Relaxed structures from a DFT study of the etch step (*O)2SiF2 + HF(g) + NH3(g) → (*O)SiF3 + *OH + NH3(g) (HF breaking the Si-O back bond, with NH3 as the proton's relay) on α-quartz SiO2(0001) with 9.7 F per nm²

They can include metastable forms, forms that only their symmetry keeps from distorting, and reference structures, such as a clean host or a free molecule. Many lattices were held, and may come from another functional. Learned potentials proposed many of the starting structures, and made any amorphous part.

A slab (15 F, 15 H, 70 O and 35 Si atoms), relaxed in r2SCAN+rVV10 with the first 56 atoms held:
135
Lattice="12.8783 0 0 -6.4392 11.153 0 0 0 27.5" pbc="T T F"
O 4.898 0.035 6
H 0.004 0.703 6.009
O 0.299 1.628 6
H 8.283 2.296 6.009
O 8.578 3.221 6
H 3.683 3.89 6.009
O 3.978 4.815 6
H -0.916 5.483 6.009
O -0.621 6.408 6
H 7.363 7.076 6.009
O 7.658 8.001 6
H 2.764 8.669 6.009
O 3.058 9.595 6
H -1.836 10.263 6.009
H 6.634 0.006 6.192
H 2.035 1.599 6.192
H 10.314 3.192 6.192
H 5.714 4.786 6.192
H 1.115 6.379 6.192
H -3.484 7.972 6.192
H 4.794 9.565 6.192
O 7.541 0.274 6.441
O 2.942 1.867 6.441
O -1.658 3.46 6.441
O 6.621 5.053 6.441
O 2.022 6.647 6.441
O -2.578 8.24 6.441
O 5.701 9.833 6.441
Si 4.106 0.968 7.098
Si -0.493 2.562 7.098
Si 7.786 4.155 7.098
Si 3.187 5.748 7.098
Si -1.413 7.341 7.098
Si 6.866 8.935 7.098
Si 2.267 10.528 7.098
O 9.677 0.513 7.697
O 5.077 2.107 7.697
O 0.478 3.7 7.697
O 8.757 5.293 7.697
O 4.157 6.887 7.697
O -0.442 8.48 7.697
O -5.042 10.073 7.697
O -0.869 1.538 8.291
O 7.41 3.131 8.291
O 2.81 4.724 8.291
O -1.789 6.317 8.291
O 6.49 7.911 8.291
O 1.891 9.504 8.291
O -2.709 11.097 8.291
Si 10.744 0.739 8.89
Si 6.144 2.333 8.89
Si 1.545 3.926 8.89
Si -3.054 5.519 8.89
Si 5.225 7.113 8.89
Si 0.625 8.706 8.89
Si -3.974 10.299 8.89
O 6.629 0.919 9.495
O 2.047 2.525 9.515
O 10.334 4.109 9.484
O 5.726 5.701 9.486
O 1.125 7.297 9.489
O -3.477 8.888 9.494
O 4.796 10.473 9.478
O 10.056 1.578 10.09
O 5.447 3.169 10.088
O 0.842 4.77 10.083
O 9.13 6.354 10.09
O 4.493 7.937 10.069
O -0.081 9.542 10.086
O -4.665 11.145 10.079
Si 1.721 1.475 10.706
Si 10.013 3.076 10.687
Si 5.397 4.667 10.684
Si 0.798 6.264 10.688
Si -3.822 7.85 10.687
Si 4.433 9.433 10.663
Si -0.134 11.035 10.692
O 2.953 9.716 11.239
O 4.845 0.146 11.329
O 0.252 1.742 11.312
O 8.543 3.349 11.29
O 3.933 4.932 11.304
O -0.669 6.545 11.304
O 7.581 8.107 11.278
O 7.384 0.085 11.878
O 2.812 1.659 11.893
O -1.778 3.276 11.868
O 6.49 4.862 11.858
O 1.89 6.458 11.866
O -2.743 8.052 11.883
O 5.479 9.599 11.871
Si 6.848 8.971 12.447
Si 4.124 0.971 12.517
Si -0.479 2.557 12.501
Si 7.807 4.17 12.472
Si 3.207 5.764 12.488
Si -1.413 7.361 12.485
Si 2.268 10.525 12.46
O -5.15 10.228 12.92
H -4.195 10.148 13.015
O 9.698 0.496 13.056
O 0.515 3.678 13.107
O 8.779 5.308 13.076
O 4.194 6.894 13.082
O -0.443 8.502 13.094
O 5.09 2.095 13.152
O -0.887 1.567 13.705
O 7.438 3.156 13.671
O 2.825 4.764 13.696
O -1.785 6.359 13.694
O 6.519 7.97 13.676
O 1.913 9.5 13.656
O -2.704 11.062 13.689
Si 10.787 0.657 14.234
Si -2.997 5.466 14.239
Si 5.325 7.058 14.222
Si 0.703 8.624 14.224
Si 6.254 2.262 14.26
Si 1.634 3.85 14.251
F 6.839 0.849 14.638
F 5.907 5.645 14.612
F 1.24 7.202 14.629
F 2.243 2.455 14.665
F 10.44 4.057 14.663
F 4.905 10.404 14.662
Si -2.943 10.658 15.23
F -2.764 9.102 15.311
F 10.115 1.295 15.495
F 0.992 4.468 15.536
F 9.238 6.123 15.504
F 4.684 7.661 15.515
F 0.102 9.282 15.512
F 5.658 2.903 15.553
F -4.388 10.997 15.709
F 4.522 0.233 16.154

A slab (15 F, 15 H, 70 O and 35 Si atoms), relaxed in r2SCAN+rVV10 with the first 56 atoms held:
135
Lattice="12.8783 0 0 -6.4392 11.153 0 0 0 27.5" pbc="T T F"
O 4.898 0.035 6
H 0.004 0.703 6.009
O 0.299 1.628 6
H 8.283 2.296 6.009
O 8.578 3.222 6
H 3.683 3.89 6.009
O 3.978 4.815 6
H -0.916 5.483 6.009
O -0.621 6.408 6
H 7.363 7.076 6.009
O 7.658 8.001 6
H 2.764 8.669 6.009
O 3.058 9.595 6
H -1.836 10.263 6.009
H 6.634 0.006 6.192
H 2.035 1.599 6.192
H 10.314 3.192 6.192
H 5.714 4.786 6.192
H 1.115 6.379 6.192
H -3.484 7.972 6.192
H 4.794 9.565 6.192
O 7.541 0.274 6.441
O 2.942 1.867 6.441
O -1.658 3.46 6.441
O 6.621 5.054 6.441
O 2.022 6.647 6.441
O -2.578 8.24 6.441
O 5.701 9.833 6.441
Si 4.106 0.968 7.098
Si -0.493 2.562 7.098
Si 7.786 4.155 7.098
Si 3.186 5.748 7.098
Si -1.413 7.342 7.098
Si 6.866 8.935 7.098
Si 2.267 10.528 7.098
O 9.677 0.514 7.697
O 5.077 2.107 7.697
O 0.478 3.7 7.697
O 8.757 5.293 7.697
O 4.157 6.887 7.697
O -0.442 8.48 7.697
O -5.042 10.073 7.697
O -0.869 1.538 8.291
O 7.41 3.131 8.291
O 2.81 4.724 8.291
O -1.789 6.317 8.291
O 6.49 7.911 8.291
O 1.891 9.504 8.291
O -2.709 11.097 8.291
Si 10.744 0.739 8.89
Si 6.144 2.333 8.89
Si 1.545 3.926 8.89
Si -3.054 5.519 8.89
Si 5.224 7.113 8.89
Si 0.625 8.706 8.89
Si -3.974 10.299 8.89
O 6.636 0.92 9.491
O 2.048 2.523 9.513
O 10.324 4.11 9.495
O 5.729 5.705 9.49
O 1.125 7.297 9.492
O -3.464 8.893 9.491
O 4.794 10.474 9.482
O 10.052 1.576 10.091
O 5.45 3.172 10.085
O 0.847 4.765 10.086
O 9.123 6.367 10.083
O 4.488 7.936 10.068
O -0.078 9.541 10.086
O -4.678 11.142 10.075
Si 1.72 1.471 10.702
Si 9.999 3.072 10.691
Si 5.403 4.667 10.687
Si 0.805 6.259 10.689
Si -3.8 7.864 10.693
Si 4.428 9.431 10.663
Si -0.14 11.036 10.685
O 2.95 9.717 11.244
O 4.831 0.144 11.299
O 0.249 1.746 11.306
O 8.532 3.335 11.307
O 3.938 4.93 11.305
O -0.66 6.52 11.311
O 7.616 8.168 11.302
O 7.376 0.084 11.878
O 2.795 1.647 11.902
O -1.793 3.269 11.875
O 6.496 4.872 11.861
O 1.898 6.453 11.867
O -2.709 8.038 11.874
O 5.474 9.589 11.873
Si 4.136 0.984 12.494
Si -0.482 2.565 12.49
Si 7.807 4.174 12.484
Si 3.209 5.752 12.491
Si -1.396 7.346 12.49
Si 6.848 8.982 12.471
Si 2.26 10.528 12.46
O 5.119 2.16 13.023
O -5.098 10.196 12.978
O 9.696 0.501 13.053
O 0.499 3.689 13.107
O 8.792 5.309 13.072
O 4.189 6.883 13.094
O -0.409 8.479 13.086
O 3.877 0.01 13.746
O -0.867 1.551 13.691
O 7.43 3.185 13.703
O 2.825 4.742 13.691
O -1.769 6.348 13.703
O 6.504 7.976 13.691
O 1.92 9.516 13.671
H -5.401 10.668 13.765
Si 10.786 0.667 14.224
Si 6.206 2.286 14.209
Si 1.623 3.848 14.249
Si -2.989 5.465 14.242
Si 5.313 7.059 14.237
Si 0.718 8.618 14.227
F 6.758 0.865 14.607
F 5.901 5.654 14.642
F 1.281 7.207 14.638
F 2.193 2.437 14.664
F 10.441 4.054 14.671
F 4.936 10.421 14.653
F -2.834 8.946 15.036
Si -2.967 10.505 15.132
F 10.128 1.3 15.492
F 5.537 2.894 15.486
F 0.993 4.477 15.535
F 9.237 6.12 15.504
F 4.667 7.677 15.522
F 0.095 9.262 15.511
F -4.458 10.836 15.526
F -2.063 11.043 16.286

A slab (15 F, 15 H, 70 O and 35 Si atoms), relaxed in r2SCAN+rVV10 with the first 56 atoms held:
135
Lattice="12.8783 0 0 -6.4392 11.153 0 0 0 27.5" pbc="T T F"
O 4.898 0.035 6
H 0.004 0.703 6.009
O 0.299 1.628 6
H 8.283 2.296 6.009
O 8.578 3.221 6
H 3.683 3.89 6.009
O 3.978 4.815 6
H -0.916 5.483 6.009
O -0.621 6.408 6
H 7.363 7.076 6.009
O 7.658 8.001 6
H 2.764 8.669 6.009
O 3.058 9.595 6
H -1.836 10.263 6.009
H 6.634 0.006 6.192
H 2.035 1.599 6.192
H 10.314 3.192 6.192
H 5.714 4.786 6.192
H 1.115 6.379 6.192
H -3.484 7.972 6.192
H 4.794 9.565 6.192
O 7.541 0.274 6.441
O 2.942 1.867 6.441
O -1.658 3.46 6.441
O 6.621 5.053 6.441
O 2.022 6.647 6.441
O -2.578 8.24 6.441
O 5.701 9.833 6.441
Si 4.106 0.968 7.098
Si -0.493 2.562 7.098
Si 7.786 4.155 7.098
Si 3.187 5.748 7.098
Si -1.413 7.341 7.098
Si 6.866 8.935 7.098
Si 2.267 10.528 7.098
O 9.677 0.513 7.697
O 5.077 2.107 7.697
O 0.478 3.7 7.697
O 8.757 5.293 7.697
O 4.157 6.887 7.697
O -0.442 8.48 7.697
O -5.042 10.073 7.697
O -0.869 1.538 8.291
O 7.41 3.131 8.291
O 2.81 4.724 8.291
O -1.789 6.317 8.291
O 6.49 7.911 8.291
O 1.891 9.504 8.291
O -2.709 11.097 8.291
Si 10.744 0.739 8.89
Si 6.144 2.333 8.89
Si 1.545 3.926 8.89
Si -3.054 5.519 8.89
Si 5.225 7.113 8.89
Si 0.625 8.706 8.89
Si -3.974 10.299 8.89
O 6.689 0.924 9.456
O 2.038 2.524 9.52
O 10.312 4.112 9.504
O 5.715 5.699 9.494
O 1.117 7.293 9.49
O -3.445 8.895 9.48
O 4.815 10.492 9.512
O 10.03 1.574 10.077
O 5.44 3.162 10.085
O 0.814 4.762 10.067
O 9.121 6.373 10.08
O 4.53 7.953 10.086
O -0.078 9.543 10.08
O -4.682 11.132 10.083
Si -0.119 11.051 10.646
Si 1.697 1.468 10.702
Si 9.969 3.064 10.688
Si 5.375 4.658 10.687
Si 0.764 6.252 10.675
Si -3.8 7.872 10.68
Si 4.475 9.444 10.698
O 4.842 0.218 11.19
O 0.219 1.729 11.299
O 8.495 3.323 11.29
O 3.902 4.927 11.285
O -0.697 6.543 11.294
O 7.624 8.217 11.274
O 2.994 9.713 11.28
O 7.375 0.065 11.86
O 2.76 1.626 11.91
O -1.833 3.242 11.881
O 6.455 4.846 11.876
O 1.83 6.417 11.871
O -2.741 8.043 11.891
O 5.535 9.608 11.914
Si 4.12 0.948 12.446
Si -0.522 2.531 12.494
Si 7.764 4.132 12.488
Si 3.136 5.702 12.483
Si -1.435 7.327 12.497
Si 6.825 8.852 12.526
Si 2.248 10.51 12.473
O 5.056 2.128 13.05
O 9.649 0.488 13.1
O 0.438 3.669 13.109
O 8.753 5.257 13.092
O 4.049 6.853 13.133
O -0.506 8.492 13.143
O -5.182 9.883 13.421
O 6.456 7.645 13.527
H -2.027 10.216 13.599
O -2.595 10.996 13.59
O 11.977 1.515 13.688
O 7.386 3.123 13.689
O 2.777 4.665 13.66
O -1.804 6.301 13.684
O 1.87 9.475 13.652
Si 6.168 2.222 14.212
Si -3.012 5.41 14.244
Si 5.219 6.924 14.233
Si 0.676 8.596 14.245
Si 10.762 0.641 14.253
Si 1.569 3.802 14.251
F 6.724 0.788 14.564
F 1.213 7.165 14.61
F 2.122 2.395 14.667
F 10.432 4.004 14.668
F 5.679 5.486 14.678
F 4.878 10.383 14.681
F -3.277 8.863 14.915
Si -4.598 9.728 14.923
F 10.127 1.293 15.524
F 5.553 2.804 15.525
F 0.957 4.468 15.527
F 9.23 6.064 15.514
F 4.695 7.668 15.503
F 0.095 9.234 15.548
F -4.402 11.099 15.634
F 7.274 8.927 15.826
